Relaxed surfaces of Ba3As4 (Fdd2)

Miller indices refer to the conventional cell with roughly a = 15.4 Å, b = 18.8 Å, c = 6.3 Å. A slab's termination, or an adsorbate's site, needn't be the most stable one. Unless it was free, the lattice is the bulk crystal's, which may come from another functional.

A (100) slab (16 As and 12 Ba atoms), relaxed in r2SCAN+rVV10:
28
Lattice="6.3104 0 0 -3.1552 9.4108 0 0 0 30.142" pbc="T T F"
As -0.004 9.283 8.205
Ba 3.117 9.275 9.178
Ba 2.946 2.977 9.383
Ba 0.01 6.267 9.516
As -0.276 2.934 10.12
As 3.199 6.283 10.566
As -0.082 9.329 10.633
As 4.91 1.515 11.713
As 1.765 4.831 11.959
Ba 1.732 1.676 13.088
Ba -1.426 4.745 13.052
Ba 1.798 7.942 13.167
As 1.778 4.838 14.503
As -1.356 8.052 14.53
As 0.2 0.133 15.639
As 3.376 3.346 15.612
Ba 0.221 3.237 16.975
Ba 3.306 0.039 17.09
Ba 3.309 6.381 17.054
As 0.187 0.125 18.184
As 0.177 6.221 18.429
As 4.651 4.624 19.509
As 1.621 1.577 19.576
As 1.301 7.64 20.022
Ba 4.743 1.562 20.626
Ba -1.787 7.682 20.759
Ba 1.539 4.57 20.964
As 4.729 4.578 21.937

A (101) slab (32 As and 24 Ba atoms), relaxed in r2SCAN+rVV10 with the first 18 atoms held:
56
Lattice="8.3304 0 0 0 18.8216 0 0 0 27.9459" pbc="T T F"
As 1.849 1.482 11.823
As 6.014 12.635 11.823
As 1.745 14.12 11.789
As 5.91 18.818 11.789
As 6.512 4.701 13.74
As 2.347 9.415 13.74
As 2.249 15.598 13.692
As 6.414 17.34 13.692
Ba 3.539 0 14.206
Ba 7.704 14.116 14.206
Ba 7.695 1.554 14.266
Ba 3.502 6.259 14.255
Ba 7.668 7.857 14.255
Ba 3.53 12.563 14.266
As 4.819 3.224 14.744
As 0.55 4.71 14.709
As 4.715 9.407 14.709
As 0.654 10.892 14.744
As 0.659 4.718 7.842
As 4.824 9.399 7.842
Ba 5.991 6.252 8.476
Ba 1.826 7.864 8.476
Ba 1.734 1.809 8.585
Ba 5.899 12.308 8.585
As 2.983 4.795 8.863
As 7.148 9.322 8.863
As 7.352 3.315 8.997
As 3.187 10.801 8.997
As 7.712 14.133 10.797
As 3.547 18.805 10.797
As 3.597 6.171 10.857
As 7.762 7.945 10.857
Ba 4.832 3.112 11.231
Ba 0.667 11.005 11.231
Ba 0.661 4.823 11.303
Ba 4.826 9.293 11.303
Ba 4.703 15.696 11.45
Ba 0.538 17.242 11.45
As 1.133 0.004 16.631
As 1.068 6.169 16.643
As 5.233 7.947 16.643
As 5.298 14.112 16.631
Ba 2.294 3.137 17.019
Ba 6.459 10.979 17.019
Ba 6.576 4.707 17.085
Ba 2.41 9.409 17.085
Ba 2.157 15.544 17.179
Ba 6.323 17.394 17.179
As 3.406 0.141 17.726
As 7.865 1.559 17.732
As 3.7 12.557 17.732
As 7.571 13.975 17.726
As 8.02 15.633 19.441
As 3.854 17.305 19.441
Ba 5.127 14.481 19.924
Ba 0.962 18.457 19.924

A (111) slab (16 As and 12 Ba atoms), relaxed in r2SCAN+rVV10 with the first 13 atoms held:
28
Lattice="8.3304 0 0 1.1951 9.8535 0 0 0 26.4376" pbc="T T F"
As 6.629 2.113 11.123
Ba 1.175 3.849 11.163
As 8.224 6.918 11.513
Ba 5.349 5.351 11.565
As 4.059 8.583 12.03
Ba 9.514 9.845 12.96
Ba 4.145 1.458 13.478
As 2.962 4.62 13.908
As 1.269 2.911 14.429
As 5.33 4.34 14.836
Ba 8.283 5.955 14.862
Ba 4.117 7.481 15.335
As 7.127 9.122 15.305
Ba 6.423 3.35 8.111
As 5.33 6.363 8.239
As 3.682 4.685 8.927
As 7.662 6.137 9.219
Ba 2.339 7.65 9.315
As 8.319 0.997 9.676
Ba 6.497 9.138 9.854
As 2.338 0.706 10.601
As 1.156 8.869 16.391
Ba 7.095 2.121 16.564
As 4.344 0.393 16.828
Ba 2.988 3.663 17.121
As 5.829 5.107 17.105
As 1.64 6.763 17.547
Ba 7.08 7.82 18.347

A (010) slab (16 As and 12 Ba atoms), relaxed in r2SCAN+rVV10:
28
Lattice="6.3104 0 0 -3.1552 7.7098 0 0 0 33.0233" pbc="T T F"
Ba 3.122 0.174 7.921
As 0.002 1.317 8.008
As -1.527 5.115 9.283
As 4.814 2.581 9.479
Ba 1.588 3.749 9.581
As 0.01 6.349 10.816
Ba -3.097 7.651 11.013
Ba -1.452 3.871 12.569
As 1.654 2.463 12.686
Ba 3.213 0 14.14
As 0.072 1.291 14.158
As 3.239 6.435 14.167
As -1.498 5.242 15.634
Ba 1.704 3.87 15.712
Ba 0.126 0.015 17.311
As 3.235 1.387 17.39
As 1.662 2.58 18.857
Ba -1.52 3.855 18.883
As 1.649 5.146 18.865
As 3.231 6.318 20.338
Ba 3.281 0.016 20.454
Ba 1.635 3.796 22.01
As 4.743 2.494 22.208
Ba 3.165 7.604 23.443
As 0.081 6.436 23.544
As 3.206 1.26 23.74
As 1.58 5.172 25.015
Ba -1.611 4.029 25.102
